Relaxed structures: amorphous H46B35Si10O9 at 1.782 g/cm³

A learned potential made each cell by melting and quenching, and DFT then relaxed it at 0 K.

A cell of the glass, at a fixed density (B52H68O13Si15), relaxed in r2SCAN+rVV10:
148
Lattice="10.5494 0 0 0 10.5494 0 0 0 10.5494" pbc="T T T"
H 9.749 1.948 0.106
Si 3.481 3.973 0.127
B 7.057 9.725 0.093
H 9.619 10.127 0.183
H 3.759 7.495 0.323
H 1.073 0.105 0.382
H 3.906 10.281 0.431
Si 8.456 2.455 0.532
H 9.667 6.307 0.456
Si 1.436 6.997 0.791
H 5.687 1.724 0.856
H 1.852 1.889 0.932
H 8.042 7.546 0.939
H 2.457 8.874 0.921
H 5.953 6.589 1.098
H 6.759 10.148 1.139
Si 6.519 5.246 1.209
B 1.307 0.855 1.279
B 3.25 7.948 1.308
H 7.601 1.638 1.363
H 0.547 3.967 1.41
Si 1.759 4.79 1.432
B 8.967 6.58 1.387
B 3.453 9.763 1.396
Si 4.613 2.49 1.526
H 10.337 9.112 1.486
H 9.086 3.466 1.719
H 5.576 8.382 1.846
O 8.118 5.533 1.879
B 0.313 8.182 2.013
O 2.465 0.081 2.116
O 0.225 1.132 2.157
B 4.48 8.625 2.258
O 9.623 7.263 2.48
H 4.099 6.157 2.559
B 8.705 4.337 2.659
O 8.633 0.535 2.853
Si 3.237 1.351 2.914
H 2.124 4.976 2.861
B 3.662 7.337 2.934
B 9.983 0.429 2.977
Si 5.818 3.906 2.965
O 6.387 0.139 3.14
H 9.787 4.656 3.078
O 1.123 8.475 3.127
B 7.662 10.215 3.211
H 7.287 2.392 3.313
H 2.24 2.302 3.381
H 7.891 9.063 3.442
B 7.631 3.492 3.697
H 5.816 6.476 3.697
H 2.589 7.457 3.67
Si 5.087 9.851 3.68
H 4.572 4.813 3.816
B 4.69 6.129 3.794
B 9.422 6.959 3.834
O 4.05 0.502 4.035
B 1.014 9.483 4.015
O 10.454 10.256 4.039
H 0.593 2.83 4.322
O 8.164 6.727 4.287
B 3.227 6.794 4.648
O 10.523 6.837 4.608
H 2.848 3.992 4.747
H 2.442 5.913 4.715
H 8.935 1.899 4.839
H 5.537 9.033 4.802
H 1.876 9.642 4.792
H 2.136 0.967 4.94
B 8.358 2.837 5.244
H 7.806 0.043 5.256
B 7.024 3.888 5.301
H 4.571 2.481 5.522
B 0.901 2.821 5.471
B 8.072 6.012 5.468
H 5.505 0.469 5.634
H 0.858 5.265 5.623
H 3.456 9.08 5.633
O 7.004 5.221 5.71
H 5.563 7.44 5.658
H 6.053 3.147 5.808
B 2.449 3.503 5.753
H 9.245 3.727 5.787
B 4.55 6.835 5.797
B 2.136 1.625 5.904
B 10.401 6.309 5.883
B 3.189 7.972 6.005
Si 6.832 0.64 6.216
H 10.146 0.751 6.169
B 3.712 2.503 6.325
O 9.147 5.951 6.308
H 0.203 8.803 6.282
B 7.103 2.596 6.42
B 0.983 4.31 6.373
B 10.185 3.23 6.475
H 8.154 8.19 6.48
B 0.275 1.57 6.683
H 0.598 6.709 6.81
H 3.991 0.086 6.931
Si 1.395 8.188 6.902
B 3.308 1.034 7.119
Si 4.65 5.428 7.229
B 3.397 3.893 7.324
B 1.697 0.686 7.383
H 1.603 10.005 7.376
H 7.086 3.045 7.519
B 7.855 8.538 7.574
Si 4.37 7.965 7.685
H 9.6 10.362 7.717
B 7.045 10.095 7.815
B 0.096 4.221 7.858
H 5.944 5.181 7.869
B 3.936 2.359 8.05
B 1.816 4.474 8.019
B 10.111 2.591 8.057
B 6.191 8.592 8.173
H 10.01 5.131 8.265
B 8.717 9.884 8.315
H 4.162 6.453 8.415
B 0.706 1.419 8.498
H 4.997 2.162 8.537
H 9.047 2.414 8.53
H 1.925 5.585 8.456
B 2.534 1.483 8.721
H 7.268 6.309 8.728
H 3.415 8.461 8.757
B 2.785 3.309 8.896
B 7.357 7.462 8.89
B 0.952 3.16 9.006
H 8.098 4.701 8.991
H 9.918 7.526 8.961
B 8.892 8.308 9.013
Si 0.979 8.016 9.217
B 6.021 9.991 9.246
H 4.991 0.016 9.324
B 7.584 0.22 9.343
H 0.188 0.682 9.256
H 6.072 3.326 9.34
H 7.648 1.415 9.499
H 2.793 0.846 9.682
H 0.91 9.423 9.653
Si 7.224 4.003 9.939
B 6.22 8.366 9.9
H 0.656 3.362 10.13
B 8.738 9.696 10.087
H 5.33 7.784 10.388
B 7.87 8.204 10.411
H 4.394 5.164 10.506

A cell of the glass, at a fixed density (B51H67O13Si14), relaxed in r2SCAN+rVV10:
145
Lattice="10.4369 0 0 0 10.4369 0 0 0 10.4369" pbc="T T T"
B 7.119 0.759 0.091
B 6.583 9.579 0.171
B 5.408 0.381 0.262
H 2.956 7.097 0.444
H 0.604 5.916 0.546
H 8.012 3.263 0.689
H 7.838 1.186 0.924
Si 8.4 4.668 0.882
B 5.632 6.243 0.861
Si 4.215 7.63 1.044
B 2.558 3.564 1.108
Si 9.532 8.992 1.14
O 3.888 3.15 1.204
H 8.929 7.638 1.208
H 6.79 8.93 1.16
H 4.826 0.466 1.28
B 0.956 1.553 1.298
H 6.769 6.794 1.32
O 2.33 4.899 1.469
B 1.514 5.942 1.488
H 2.788 10.313 1.512
H 9.632 4.596 1.73
H 5.632 5.267 1.755
H 0.71 0.589 1.919
O 1.686 2.606 1.926
B 6.921 5.63 1.914
B 4.528 2.409 2.124
H 9.503 2.042 2.189
O 5.855 2.469 2.3
Si 3.333 9.272 2.402
H 0.015 9.279 2.581
O 6.73 0.351 2.827
B 1.236 6.948 2.79
Si 8.069 9.867 2.795
B 6.846 1.724 2.915
O 3.68 1.673 3.02
H 9.206 6.396 2.996
H 4.504 4.371 3.11
B 8.882 1.85 3.178
H 4.402 9.913 3.243
B 2.239 2.392 3.321
B 0.362 8.364 3.324
H 7.419 3.754 3.435
H 5.697 8.312 3.409
H 9.056 0.549 3.538
B 2.082 8.326 3.533
H 3.536 6.239 3.582
B 10.108 6.812 3.629
H 0.878 4.632 3.716
B 7.73 2.731 3.946
Si 7.089 5.903 3.919
O 1.401 1.522 3.98
O 2.667 3.506 4.033
B 0.985 5.75 4.039
B 2.499 6.692 3.976
Si 7.048 8.158 4.049
B 4.104 0.793 4.096
B 3.832 4.188 4.075
H 5.249 0.693 4.279
H 10.081 3.511 4.342
H 6.77 2.124 4.416
H 8.259 5.262 4.636
B 9.288 2.698 4.706
B 1.054 8.979 4.817
B 10.01 8.054 4.884
O 3.226 0.602 5.113
H 0.915 10.113 5.122
B 1.928 1.069 5.165
B 2.417 7.946 5.228
O 4.327 4.549 5.275
B 0.007 6.415 5.317
H 9.025 8.598 5.259
H 6.853 8.535 5.437
H 9.635 1.833 5.452
B 1.746 6.338 5.495
H 4.705 7.06 5.538
H 7.722 10.43 5.485
Si 5.405 5.765 5.567
H 5.581 2.005 5.69
H 5.026 9.582 5.74
H 6.707 3.81 5.808
H 3.359 8.385 5.788
Si 8.189 3.851 5.958
H 9.739 5.742 5.973
B 0.868 7.75 6.058
H 2.354 5.593 6.197
O 1.394 1.483 6.359
B 7.196 0.164 6.534
B 5.916 1.341 6.602
H 2.83 3.529 6.551
B 5.42 10.086 6.73
H 0.474 4.255 6.82
H 8.246 2.501 6.989
H 7.872 6.17 6.984
H 3.599 1.697 7.244
H 0.726 8.045 7.203
B 7.415 1.693 7.331
H 8.06 8.387 7.303
Si 1.838 4.212 7.361
B 8.213 5.133 7.501
H 5.219 7.723 7.546
B 4.546 1.08 7.59
B 1.549 1.414 7.681
B 7.378 9.261 7.742
H 9.434 0.339 7.76
Si 5.559 5.168 7.835
B 8.251 0.35 7.911
H 7.139 4.57 7.945
H 3.213 9.469 7.879
H 5.606 3.282 7.968
H 2.847 6.662 8.019
B 5.581 8.779 7.955
B 5.909 2.125 8.132
B 4.297 9.914 8.089
H 1.597 0.434 8.326
O 1.472 2.661 8.371
B 2.491 5.656 8.581
H 0.22 9.411 8.779
H 6.059 6.292 8.922
B 7.486 1.622 9.031
B 4.086 4.766 9.089
Si 9.062 5.676 9.244
B 6.677 8.632 9.208
B 4.434 0.749 9.339
H 3.889 3.613 9.28
H 8.256 2.468 9.357
H 8.596 7.068 9.449
Si 0.852 6.398 9.456
H 6.969 7.541 9.494
B 7.834 9.945 9.455
B 5.087 9.354 9.628
H 3.373 1.122 9.738
B 0.993 2.851 9.729
H 3.172 5.502 9.683
H 0.225 3.767 9.827
H 6.362 4.563 9.786
B 5.548 5.465 9.818
B 5.896 1.769 9.85
Si 0.784 8.712 9.943
H 8.898 9.553 9.9
H 4.239 8.496 10.046
H 2.137 3.382 10.325
H 2.088 9.322 10.269
O 0.685 1.671 10.433
H 5.709 2.803 10.373

A cell of the glass, at a fixed density (B52H68O14Si15), relaxed in r2SCAN+rVV10:
149
Lattice="10.5939 0 0 0 10.5939 0 0 0 10.5939" pbc="T T T"
B 1.627 2.83 0.245
O 2.35 0.204 0.502
H 5.579 1.563 0.521
H 2.364 5.181 0.476
Si 5.857 6.985 0.502
H 4.196 2.917 0.585
H 9.487 6.998 0.843
B 1.561 9.606 0.83
H 7.54 0.91 0.885
H 5.536 4.682 0.948
H 10.434 4.82 0.866
B 6.635 5.189 0.931
H 7.567 9.508 1.136
O 0.217 9.688 1.11
H 9.192 2.402 1.262
H 1.308 2.793 1.387
H 3.983 5.898 1.377
H 3.44 7.858 1.649
O 4.339 10.069 1.713
B 7.583 10.578 1.652
B 4.291 7.07 1.798
B 8.795 7.152 1.805
B 3.033 10.517 1.773
Si 5.905 1.741 1.923
B 7.225 6.538 1.964
H 2.238 9.379 1.971
H 6.986 2.636 2.277
H 3.943 4.429 2.314
Si 10.574 4.981 2.319
O 6.377 0.217 2.545
O 8.866 0.192 2.464
H 1.53 7.38 2.544
B 5.86 7.566 2.455
Si 10.007 9.535 2.503
Si 9.449 1.863 2.602
H 6.075 8.751 2.643
O 2.652 0.861 2.716
B 3.761 5.547 2.693
H 9.399 5.823 2.735
O 9.164 8.2 2.651
H 0.27 1.582 2.831
O 4.617 2.196 2.807
H 5.87 4.316 2.809
B 6.947 5.019 2.76
B 5.191 9.95 2.795
H 10.312 3.632 2.894
H 7.833 4.329 3.14
Si 1.864 6.046 3.132
B 3.334 1.954 3.161
B 4.782 6.705 3.502
B 6.534 6.481 3.608
H 8.669 2.411 3.715
O 0.369 9.815 3.735
B 5.444 5.095 3.79
O 2.623 2.779 3.985
O 4.802 9.957 4.101
H 4.236 7.348 4.339
B 1.444 10.343 4.394
H 6.967 0.128 4.505
H 7.166 6.925 4.507
O 2.523 9.523 4.509
B 1.565 2.303 4.72
H 9.883 4.304 4.692
H 8.914 8.504 4.899
H 9.631 0.861 4.974
O 1.375 0.987 4.972
H 6.63 3.478 5.013
H 9.327 6.579 4.98
B 3.765 9.853 4.966
B 5.523 3.958 5.058
H 0.81 3.1 5.154
H 4.653 3.172 5.278
Si 1.544 6.415 5.395
H 6.004 8.513 5.535
Si 10.012 5.433 5.624
H 1.123 7.834 5.56
B 7.409 10.479 5.552
B 9.032 0.333 5.834
B 8.616 9.119 5.857
H 7.545 2.318 6.148
H 3.935 10.113 6.106
B 6.763 9.073 6.238
H 3.962 8.112 6.292
H 0.571 9.867 6.391
H 3.389 1.516 6.496
H 3.225 4.171 6.491
Si 5.582 5.313 6.492
Si 3.627 6.684 6.518
B 7.775 1.236 6.557
B 10.047 9.918 6.764
H 5.32 0.515 7.018
H 0.653 2.902 7.089
H 8.87 3.674 7.05
B 6.403 0.068 7.156
B 7.806 8.105 7.214
B 9.024 4.834 7.28
Si 7.547 6.183 7.347
H 10.172 7.547 7.446
B 9.42 8.465 7.436
B 3.062 1.979 7.531
B 3.017 3.688 7.548
B 9.228 0.826 7.584
H 9.919 1.756 7.724
H 10.144 5.145 7.687
B 6.507 8.97 7.938
B 1.424 2.827 7.976
H 1.622 0.079 8.072
H 1.496 5.501 8.067
B 7.501 1.112 8.207
H 5.374 2.614 8.247
H 5.555 8.353 8.298
Si 2.383 7.198 8.386
B 9.78 9.86 8.449
B 1.964 1.114 8.528
B 4.189 2.816 8.55
Si 5.752 4.296 8.547
H 2.958 8.845 8.523
H 7.168 2.161 8.628
B 1.947 4.507 8.573
H 7.112 6.333 8.813
B 8.181 8.948 8.83
B 6.879 10.29 8.945
B 3.591 1.342 9.1
B 8.533 0.117 9.175
H 4.369 0.47 9.246
B 3.59 4.278 9.155
H 0.114 9.857 9.162
Si 9.577 4.659 9.327
H 4.391 5.207 9.406
B 0.78 3.695 9.543
B 0.828 1.971 9.556
H 3.537 7.292 9.613
H 9.639 6.07 9.737
H 10.525 7.906 9.672
H 10.405 1.442 9.787
H 8.268 8.224 9.767
B 3.208 8.567 9.757
B 1.028 7.516 9.865
H 6.141 10.365 9.869
H 4.162 9.134 10.144
H 8.887 0.521 10.22
B 2.29 1.357 10.216
Si 7.491 4.053 10.187
B 3.421 2.82 10.307
B 2.29 4.299 10.294
H 6.258 8.159 10.33
H 1.112 6.53 10.535
O 1.95 8.589 10.483
H 7.457 2.634 10.584

A cell of the glass, at a fixed density (B51H67O13Si14), relaxed in r2SCAN+rVV10:
145
Lattice="10.4369 0 0 0 10.4369 0 0 0 10.4369" pbc="T T T"
H 4.535 2.567 0.112
Si 9.635 7.136 0.102
B 5.073 8.659 0.085
Si 1.852 9.895 0.217
B 5.861 5.918 0.262
B 3.175 6.626 0.561
H 1.431 4.481 0.68
B 6.31 7.578 0.674
H 7.43 7.978 0.714
H 6.547 0.777 0.766
H 8.442 4.971 0.767
H 1.931 6.655 0.753
H 8.768 2.779 0.922
B 3.626 8.241 0.942
H 8.916 10.175 0.861
B 4.375 5.509 1.153
Si 1.949 2.668 1.334
H 0.48 2.683 1.37
H 6.778 3.481 1.39
H 2.75 8.995 1.359
H 4.086 4.417 1.512
H 4.652 0.846 1.579
B 5.136 8.217 1.806
B 5.628 6.521 1.924
H 10.309 4.273 2.112
Si 9.083 5.061 2.082
B 3.932 6.937 2.099
H 8.802 1.524 2.298
Si 9.449 7.322 2.4
H 7.784 9.882 2.384
Si 1.049 10.171 2.421
B 6.765 3.75 2.537
H 1.257 6.097 2.485
H 4.104 2.499 2.65
H 5.395 9.016 2.642
B 4.351 1.094 2.704
H 6.251 6.154 2.871
B 2.924 2.222 2.952
H 8.22 7.869 2.958
H 3.717 10.35 3.035
O 7.959 4.29 3.074
H 3.332 6.825 3.099
Si 9.893 1.216 3.224
B 2.665 0.57 3.305
O 5.695 3.525 3.266
B 0.523 8.446 3.349
B 0.78 6.719 3.379
H 1.608 7.765 3.476
B 7.372 10.151 3.46
H 2.716 4.861 3.594
O 6.869 0.967 3.732
B 5.573 1.307 3.885
H 3.906 8.368 4.122
H 9.31 0.305 4.25
Si 10.377 3.206 4.343
Si 2.181 3.755 4.406
H 0.622 6.169 4.42
H 0.086 8.77 4.413
O 7.278 9.196 4.403
B 8.666 4.207 4.475
B 2.628 1.745 4.596
B 5.331 3.668 4.648
H 4.167 4.024 4.777
H 3.765 6.109 4.753
H 8.772 5.318 4.9
H 5.39 10.248 4.866
H 1.538 1.883 5.051
O 5.262 2.156 5.059
H 8.102 3.41 5.14
B 3.544 8.902 5.104
B 2.913 0.191 5.231
O 6.22 4.499 5.32
B 7.133 8.244 5.345
H 2.381 8.686 5.383
H 8.646 1.637 5.569
O 8.211 7.458 5.627
B 4.494 10.241 5.639
B 4.043 1.545 5.714
H 0.079 2.647 5.693
H 0.423 7.488 5.895
O 5.989 8.02 6.033
H 2.083 0.145 6.079
Si 3.499 5.694 6.127
B 4.802 8.665 6.337
B 6.151 5.304 6.397
H 6.65 0.14 6.458
H 2.144 3.024 6.617
B 2.198 4.229 6.581
B 8.315 6.503 6.625
H 9.202 9.546 6.641
B 8.617 1.568 6.735
H 3.849 1.945 6.826
H 9.424 3.894 6.843
B 3.112 8.192 6.753
H 4.901 9.95 6.826
H 1.168 4.731 6.922
O 4.944 5.674 6.902
O 2.703 6.886 6.89
H 6.582 3.081 7.006
O 7.299 5.71 7.017
B 0.088 7.334 7.012
B 7.316 0.613 7.294
H 0.687 1.349 7.333
O 9.486 6.494 7.342
H 2.607 9.075 7.346
B 8.911 10.419 7.393
B 9.093 2.988 7.514
H 4.386 8.346 7.47
B 7.317 2.468 7.681
H 4.856 3.478 7.79
B 10.071 1.404 7.872
O 0.705 8.021 7.998
Si 3.443 3.716 8.102
H 2.002 0.526 8.439
H 5.306 0.952 8.525
H 6.09 7.327 8.534
B 6.459 1.159 8.655
H 1.628 5.54 8.923
H 3.073 8.047 8.931
B 7.734 10.218 8.874
H 3.825 10.326 8.911
B 9.6 10.339 8.922
B 8.284 3.495 8.962
H 3.934 5.176 9.017
H 7.321 9.114 8.979
B 9.865 2.864 9.06
H 8.14 4.651 9.139
B 2.852 0.455 9.281
H 0.335 3.606 9.314
Si 0.249 8.781 9.36
B 6.954 2.574 9.461
B 5.519 7.24 9.564
B 10.074 1.321 9.711
H 8.555 6.518 9.757
B 3.817 7.667 9.752
Si 3.233 2.282 9.91
H 6.135 3.308 9.877
B 4.317 5.981 9.882
B 7.185 1.021 10.238
H 5.292 9.763 10.169
B 8.743 0.395 10.325
H 0.653 1.234 10.316
B 8.629 2.276 10.306
Si 1.053 5.673 10.267
H 6.663 5.112 10.412

A cell of the glass, at a fixed density (B51H67O13Si15), relaxed in r2SCAN+rVV10:
146
Lattice="10.5163 0 0 0 10.5163 0 0 0 10.5163" pbc="T T T"
B 7.023 4.398 0.019
H 5.394 6.755 0.134
B 9.773 3.237 0.164
B 3.427 3.4 0.183
O 3.722 4.858 0.174
H 0.143 5.703 0.189
B 8.086 5.694 0.209
H 2.366 7.261 0.208
Si 9.51 9.077 0.197
H 8.549 10.185 0.187
B 7.963 2.798 0.346
B 4.918 7.819 0.331
H 1.255 1.527 0.437
B 3.185 8.07 0.41
B 9.808 5.024 0.664
B 5.376 0.079 0.795
B 3.627 0.338 0.889
H 6.126 0.985 0.938
H 3.105 1.334 1.199
H 3.059 3.096 1.274
B 5.718 8.946 1.407
H 9.835 1.06 1.463
B 9.461 2.189 1.496
B 6.748 3.589 1.538
B 3.263 5.244 1.452
B 7 5.309 1.472
B 2.939 9.387 1.533
O 1.976 5.699 1.554
B 0.01 3.512 1.678
H 5.646 3.213 1.751
H 1.17 3.369 1.756
H 6.125 6.007 1.812
B 8.624 5.82 1.855
B 4.184 8.212 1.894
H 6.714 8.632 1.973
H 1.781 9.405 2.019
B 7.923 2.593 2.146
B 4.457 9.93 2.124
H 8.722 6.969 2.256
B 9.747 4.808 2.541
O 4.038 5.107 2.521
O 0.608 7.356 2.542
Si 10.119 8.614 2.471
H 7.802 10.25 2.504
B 1.552 6.396 2.635
H 4.277 1.976 2.827
B 7.931 4.343 2.802
H 4.147 7.522 2.847
B 9.391 3.155 2.89
H 1.342 0.867 3.077
Si 7.31 1.006 3.053
H 2.098 2.933 3.366
H 10.445 5.312 3.368
H 4.369 10.206 3.359
H 8.791 8.673 3.547
Si 1.257 9.962 3.478
Si 5.119 1.129 3.688
H 6.549 6.664 3.661
B 3.647 5.547 3.796
O 2.315 6.263 3.797
H 7.493 4.515 3.896
H 9.686 2.742 3.996
H 5.283 3.621 3.961
H 5.861 9.499 4.265
H 4.457 6.12 4.44
H 3.318 4.503 4.533
B 6.91 7.173 4.661
B 8.154 8.391 4.687
Si 1.88 2.993 4.818
H 0.775 1.871 4.932
H 9.284 6.12 4.866
Si 8.496 1.331 5.024
B 6.478 8.843 5.024
B 1.926 6.916 5.128
H 3.805 9.42 5.124
Si 4.562 3.536 5.242
H 1.164 4.219 5.22
H 0.739 6.887 5.201
Si 2.436 8.857 5.208
B 8.516 6.848 5.388
H 2.887 1.135 5.468
B 4.891 1.537 5.628
H 5.811 2.377 5.823
B 7.778 9.535 5.948
H 7.714 0.279 6.045
B 3.244 2.182 5.96
H 2.509 6.329 6.012
H 4.634 7.287 5.991
B 5.788 7.557 6.003
Si 10.482 0.992 6.191
H 4.897 4.539 6.232
B 7.04 6.341 6.2
B 9.074 8.341 6.173
H 10.231 8.634 6.209
H 6.761 5.203 6.279
H 5.082 0.727 6.468
O 9.413 4.135 6.491
Si 8.27 2.974 6.748
B 6.336 9.025 6.795
H 6.972 3.615 6.932
H 0.124 2.167 7.028
Si 1.583 10.076 7.005
H 2.976 2.353 7.112
B 8.341 7.04 7.147
B 10.463 4.598 7.195
O 0.303 5.908 7.286
H 5.606 9.797 7.306
H 9.378 0.349 7.355
B 6.697 7.468 7.499
B 7.949 8.702 7.473
H 2.663 0.339 7.644
O 0.719 3.72 7.942
H 8.886 6.455 8.005
B 1.134 6.356 8.249
Si 8.509 1.274 8.308
H 5.678 2.383 8.289
O 4.302 4.147 8.311
H 7.22 0.579 8.446
H 6.217 7.121 8.523
H 3.931 8.317 8.458
H 8.367 9.232 8.459
B 1.668 4.133 8.8
H 8.774 4.319 8.778
O 2.044 5.453 8.826
O 1.073 7.579 8.775
H 4.438 0.627 8.9
H 1.043 1.453 8.916
B 4.869 3.021 8.877
Si 4.212 5.651 9.026
Si 0.694 9.129 8.991
H 9.455 1.097 9.4
B 4.111 8.728 9.562
H 6.661 9.231 9.564
H 6.204 4.477 9.679
H 10.447 2.711 9.759
O 2.09 3.243 9.764
H 1.829 10.058 9.843
B 4.392 10.438 9.843
B 1.174 2.085 9.923
B 8.656 4.234 9.957
H 7.933 6.622 10.017
O 4.427 2.652 10.095
H 7.529 1.89 10.209
B 5.67 9.271 10.194
H 8.931 7.807 10.262
B 2.905 9.681 10.342
